Relaxed structures: Fm-3m K2Se(110) on Pmc21 AlGaN2(100) [wurtzite (11-20)]

2 cells of K2Se(110) on 3 of AlGaN2(100), with [1-10] along [010]; the film is strained by +0.7% and −0.1% in the plane and −0.3% along its normal. The learned potential PET-MAD placed the film on the substrate, for up to three pairs of terminations. DFT then relaxed up to 6 Å on each side of the interface, with the rest of the substrate held and the rest of the film rigid, and the same atoms of each slab alone.

The interface (36 Al, 36 Ga, 28 K, 72 N and 14 Se atoms), relaxed in r2SCAN+rVV10:
186
Lattice="0 5.4351 0 -15.2632 0 0 0 0 50.4" pbc="T T F"
N -12.029 1.844 7.425
N -6.941 1.844 7.425
N -1.853 1.844 7.425
N -14.574 3.591 7.425
N -9.486 3.591 7.425
N -4.398 3.591 7.425
Al -10.269 1.993 7.636
Al -5.181 1.993 7.636
Al -0.094 1.993 7.636
Al -12.814 3.441 7.64
Al -7.726 3.441 7.64
Al -2.639 3.441 7.64
Ga -12.71 0.9 8.941
Ga -7.622 0.9 8.941
Ga -2.534 0.9 8.941
Ga -15.253 4.534 8.942
Ga -10.166 4.534 8.942
Ga -5.078 4.534 8.942
N -14.666 0.937 8.993
N -9.578 0.937 8.993
N -4.49 0.937 8.993
N -12.123 4.497 8.994
N -7.035 4.497 8.994
N -1.947 4.497 8.994
Al -15.261 1.819 10.583
N -12.069 1.841 10.559
Al -10.173 1.819 10.583
N -6.981 1.841 10.559
Al -5.085 1.819 10.583
N -1.893 1.841 10.559
N -14.613 3.593 10.558
Al -12.718 3.615 10.584
N -9.526 3.593 10.558
Al -7.63 3.615 10.584
N -4.438 3.593 10.558
Al -2.542 3.615 10.584
N -14.675 0.94 12.136
Ga -12.716 0.913 12.133
N -9.587 0.94 12.136
Ga -7.629 0.913 12.133
N -4.5 0.94 12.136
Ga -2.541 0.913 12.133
Ga -15.26 4.521 12.133
N -12.131 4.494 12.137
Ga -10.172 4.521 12.133
N -7.043 4.494 12.137
Ga -5.084 4.521 12.133
N -1.956 4.494 12.137
Al -10.176 1.816 13.701
Al -5.088 1.816 13.701
Al 0 1.816 13.701
N -12.064 1.854 13.701
N -6.976 1.854 13.701
N -1.889 1.854 13.701
N -14.608 3.581 13.701
Al -12.72 3.619 13.701
N -9.52 3.581 13.701
Al -7.632 3.619 13.701
N -4.433 3.581 13.701
Al -2.544 3.619 13.701
N -14.683 0.944 15.272
Ga -12.722 0.915 15.272
N -9.595 0.944 15.272
Ga -7.634 0.915 15.272
N -4.507 0.944 15.272
Ga -2.546 0.915 15.272
N -12.139 4.491 15.272
Ga -10.178 4.52 15.272
N -7.051 4.491 15.272
Ga -5.09 4.52 15.272
N -1.963 4.491 15.272
Ga -0.002 4.52 15.272
Al -10.176 1.816 16.843
Al -5.088 1.816 16.843
Al 0 1.816 16.843
N -12.064 1.854 16.843
N -6.976 1.854 16.843
N -1.889 1.854 16.843
N -14.608 3.581 16.843
Al -12.72 3.619 16.843
N -9.52 3.581 16.843
Al -7.632 3.619 16.843
N -4.433 3.581 16.843
Al -2.544 3.619 16.843
N -14.683 0.944 18.414
Ga -12.722 0.915 18.414
N -9.595 0.944 18.414
Ga -7.634 0.915 18.414
N -4.507 0.944 18.414
Ga -2.546 0.915 18.414
N -12.139 4.491 18.414
Ga -10.178 4.52 18.414
N -7.051 4.491 18.414
Ga -5.09 4.52 18.414
N -1.963 4.491 18.414
Ga -0.002 4.52 18.414
Al -10.173 1.824 19.983
Al -5.081 1.816 19.987
N -1.903 1.838 20.005
Al -0.014 1.818 19.98
N -12.065 1.853 19.974
N -6.974 1.853 19.978
N -14.606 3.582 19.978
Al -12.713 3.62 19.987
N -9.534 3.597 20.005
Al -7.645 3.617 19.981
N -4.433 3.583 19.974
Al -2.542 3.611 19.983
Ga -12.731 0.904 21.508
Ga -7.638 0.904 21.52
N -14.69 0.959 21.549
N -9.59 0.962 21.545
N -7.059 4.477 21.549
Ga -5.1 4.531 21.508
N -1.958 4.473 21.545
Ga -0.006 4.531 21.52
Ga -2.544 0.898 21.61
N -4.51 0.951 21.563
N -12.142 4.485 21.563
Ga -10.176 4.537 21.61
N -12.055 1.84 23.1
Al -10.167 1.849 23.141
N -6.968 1.832 23.129
Al -0.02 1.858 23.142
N -14.6 3.604 23.129
Al -7.651 3.577 23.142
N -4.423 3.596 23.1
Al -2.536 3.587 23.141
Al -5.068 1.845 23.165
N -1.898 1.821 23.208
Al -12.7 3.591 23.165
N -9.53 3.615 23.208
Ga -12.817 0.652 24.364
Ga -7.817 0.682 24.412
Ga -5.186 4.784 24.364
Ga -0.185 4.755 24.412
N -14.608 0.96 24.634
N -9.598 0.966 24.637
N -6.976 4.476 24.633
N -1.966 4.47 24.637
N -4.486 1.005 24.721
N -12.117 4.43 24.721
Ga -2.581 0.844 24.872
Ga -10.212 4.591 24.872
K -7.011 2.655 26.747
K -14.644 2.784 26.747
K -11.089 1.816 26.923
K -3.456 3.622 26.926
Se -1.9 1.038 27.238
Se -9.531 4.398 27.238
K -7.598 0.102 29.577
Se -13.25 2.479 29.623
Se -5.618 2.964 29.623
K -15.228 5.34 29.578
K -3.828 0.309 29.726
K -11.459 5.133 29.725
Se -9.429 0.003 32.305
Se -1.797 0.003 32.305
K -15.153 2.721 32.305
K -11.337 2.721 32.305
K -7.521 2.721 32.305
K -3.705 2.721 32.305
K -15.153 0.003 34.998
K -11.337 0.003 34.998
K -7.521 0.003 34.998
K -3.705 0.003 34.998
Se -13.245 2.721 34.998
Se -5.613 2.721 34.998
Se -9.429 0.003 37.69
Se -1.797 0.003 37.69
K -15.153 2.721 37.69
K -11.337 2.721 37.69
K -7.521 2.721 37.69
K -3.705 2.721 37.69
K -15.137 0.007 40.333
K -11.357 0.006 40.326
K -7.505 0.007 40.333
K -3.725 0.006 40.326
Se -13.249 2.725 40.453
Se -5.617 2.725 40.453
Se -9.438 0.009 42.896
Se -1.806 0.009 42.896
K -11.201 2.731 43.039
K -7.678 2.727 43.03
K -3.569 2.731 43.039
K -0.046 2.727 43.03

The strained slab of Fm-3m K2Se(110) alone (28 K and 14 Se atoms), relaxed in r2SCAN+rVV10:
42
Lattice="0 5.4351 0 -15.2632 0 0 0 0 30.24" pbc="T T F"
K -11.243 2.735 7.079
K -7.727 2.73 7.096
K -3.615 2.728 7.078
K -0.094 2.724 7.09
Se -9.481 0.014 7.22
Se -1.853 0.007 7.216
Se -13.293 2.724 9.671
Se -5.66 2.726 9.676
K -15.179 0.004 9.782
K -11.408 0.006 9.79
K -7.544 0.008 9.785
K -3.774 0.006 9.79
Se -9.472 0.002 12.427
Se -1.84 0.002 12.427
K -15.196 2.72 12.427
K -11.38 2.72 12.427
K -7.564 2.72 12.427
K -3.748 2.72 12.427
K -15.196 0.002 15.12
K -11.38 0.002 15.12
K -7.564 0.002 15.12
K -3.748 0.002 15.12
Se -13.288 2.72 15.12
Se -5.656 2.72 15.12
Se -9.472 0.002 17.813
Se -1.84 0.002 17.813
K -15.196 2.72 17.813
K -11.38 2.72 17.813
K -7.564 2.72 17.813
K -3.748 2.72 17.813
K -11.4 0.005 20.449
K -3.769 0.005 20.449
K -15.18 0.006 20.455
K -7.548 0.006 20.455
Se -13.292 2.724 20.576
Se -5.66 2.724 20.576
Se -9.481 0.008 23.019
Se -1.849 0.008 23.019
K -11.244 2.73 23.162
K -7.721 2.726 23.153
K -3.612 2.73 23.162
K -0.089 2.726 23.153

The interface (36 Al, 36 Ga, 28 K, 72 N and 14 Se atoms), relaxed in r2SCAN+rVV10:
186
Lattice="0 5.4351 0 -15.2632 0 0 0 0 50.4" pbc="T T F"
N -14.648 0.947 7.436
N -9.56 0.947 7.436
N -4.472 0.947 7.436
N -12.105 4.485 7.437
N -7.017 4.485 7.437
N -1.93 4.485 7.437
Ga -12.839 0.736 7.616
Ga -7.752 0.736 7.616
Ga -2.664 0.736 7.616
Ga -10.296 4.695 7.616
Ga -5.208 4.695 7.616
Ga -0.12 4.695 7.616
Al -15.259 1.836 8.944
Al -10.171 1.836 8.944
Al -5.084 1.836 8.944
Al -12.718 3.597 8.943
Al -7.631 3.597 8.943
Al -2.543 3.597 8.943
N -12.06 1.845 8.969
N -6.972 1.845 8.969
N -1.884 1.845 8.969
N -14.607 3.588 8.97
N -9.519 3.588 8.97
N -4.431 3.588 8.97
N -14.685 0.953 10.546
N -9.597 0.953 10.546
N -4.509 0.953 10.546
N -12.142 4.481 10.545
N -7.054 4.481 10.545
N -1.966 4.481 10.545
Ga -12.723 0.906 10.569
Ga -7.635 0.906 10.569
Ga -2.547 0.906 10.569
Ga -10.18 4.528 10.57
Ga -5.092 4.528 10.57
Ga -0.004 4.528 10.57
N -12.069 1.85 12.119
Al -10.177 1.818 12.121
N -6.981 1.85 12.119
Al -5.09 1.818 12.121
N -1.894 1.85 12.119
Al -0.002 1.818 12.121
N -14.614 3.585 12.12
Al -12.722 3.617 12.121
N -9.526 3.585 12.12
Al -7.634 3.617 12.121
N -4.438 3.585 12.12
Al -2.546 3.617 12.121
N -14.683 0.944 13.689
Ga -12.722 0.915 13.689
N -9.595 0.944 13.689
Ga -7.634 0.915 13.689
N -4.507 0.944 13.689
Ga -2.546 0.915 13.689
N -12.139 4.491 13.689
Ga -10.178 4.52 13.689
N -7.051 4.491 13.689
Ga -5.09 4.52 13.689
N -1.963 4.491 13.689
Ga -0.002 4.52 13.689
Al -10.176 1.816 15.259
Al -5.088 1.816 15.259
Al 0 1.816 15.259
N -12.064 1.854 15.259
N -6.976 1.854 15.259
N -1.889 1.854 15.259
N -14.608 3.581 15.259
Al -12.72 3.619 15.259
N -9.52 3.581 15.259
Al -7.632 3.619 15.259
N -4.433 3.581 15.259
Al -2.544 3.619 15.259
N -14.683 0.944 16.83
Ga -12.722 0.915 16.83
N -9.595 0.944 16.83
Ga -7.634 0.915 16.83
N -4.507 0.944 16.83
Ga -2.546 0.915 16.83
N -12.139 4.491 16.83
Ga -10.178 4.52 16.83
N -7.051 4.491 16.83
Ga -5.09 4.52 16.83
N -1.963 4.491 16.83
Ga -0.002 4.52 16.83
Al -10.176 1.816 18.401
Al -5.088 1.816 18.401
Al 0 1.816 18.401
N -12.064 1.854 18.401
N -6.976 1.854 18.401
N -1.889 1.854 18.401
N -14.608 3.581 18.401
Al -12.72 3.619 18.401
N -9.52 3.581 18.401
Al -7.632 3.619 18.401
N -4.433 3.581 18.401
Al -2.544 3.619 18.401
Ga -12.733 0.914 19.968
N -9.587 0.935 19.954
Ga -7.628 0.91 19.973
N -4.497 0.937 19.959
Ga -2.537 0.917 19.972
N -14.689 0.953 19.993
Ga -15.26 4.525 19.973
N -12.129 4.498 19.959
Ga -10.169 4.518 19.972
N -7.057 4.483 19.993
Ga -5.101 4.521 19.968
N -1.956 4.5 19.954
N -12.077 1.834 21.544
Al -10.181 1.818 21.491
N -6.977 1.83 21.542
Al -5.089 1.825 21.498
N -14.608 3.605 21.542
Al -12.72 3.61 21.498
N -4.445 3.601 21.544
Al -2.549 3.617 21.491
N -1.9 1.846 21.552
Al -0.001 1.833 21.589
N -9.532 3.589 21.552
Al -7.632 3.602 21.589
Ga -12.752 0.862 23.142
N -9.583 0.951 23.074
N -4.495 0.965 23.099
N -12.127 4.47 23.099
N -1.952 4.484 23.074
Ga -5.12 4.573 23.142
Ga -7.625 0.88 23.152
Ga -2.522 0.885 23.162
N -14.695 0.983 23.2
N -7.064 4.452 23.2
Ga -15.257 4.555 23.152
Ga -10.154 4.55 23.162
Al -10.292 2.084 24.336
Al -2.66 3.351 24.336
Al -5.266 2.07 24.375
Al -12.898 3.365 24.375
N -12.023 1.815 24.662
N -6.994 1.79 24.675
N -1.893 1.789 24.735
N -14.625 3.645 24.675
N -9.524 3.646 24.735
N -4.391 3.62 24.662
Al -0.049 1.924 24.834
Al -7.68 3.512 24.834
K -4.529 0.04 26.768
K -12.16 5.398 26.768
K -8.56 0.899 26.968
K -0.928 4.535 26.969
Se -14.66 1.689 27.221
Se -7.028 3.745 27.221
Se -10.741 0.249 29.625
K -5.097 2.623 29.577
K -12.729 2.813 29.576
Se -3.109 5.188 29.625
K -1.316 2.401 29.722
K -8.947 3.035 29.722
K -12.648 0 32.307
K -8.832 0 32.307
K -5.016 0 32.307
K -1.2 0 32.307
Se -14.556 2.718 32.307
Se -6.924 2.718 32.307
Se -10.74 0 34.999
Se -3.108 0 34.999
K -12.648 2.718 34.999
K -8.832 2.718 34.999
K -5.016 2.718 34.999
K -1.2 2.718 34.999
K -12.648 0 37.692
K -8.832 0 37.692
K -5.016 0 37.692
K -1.2 0 37.692
Se -14.556 2.718 37.692
Se -6.924 2.718 37.692
K -12.632 2.721 40.335
K -8.852 2.72 40.328
K -5 2.721 40.335
K -1.221 2.72 40.328
Se -10.744 0.005 40.455
Se -3.112 0.005 40.455
Se -14.564 2.724 42.898
Se -6.933 2.724 42.898
K -12.804 0.007 43.032
K -8.696 0.01 43.041
K -5.173 0.007 43.032
K -1.064 0.01 43.041
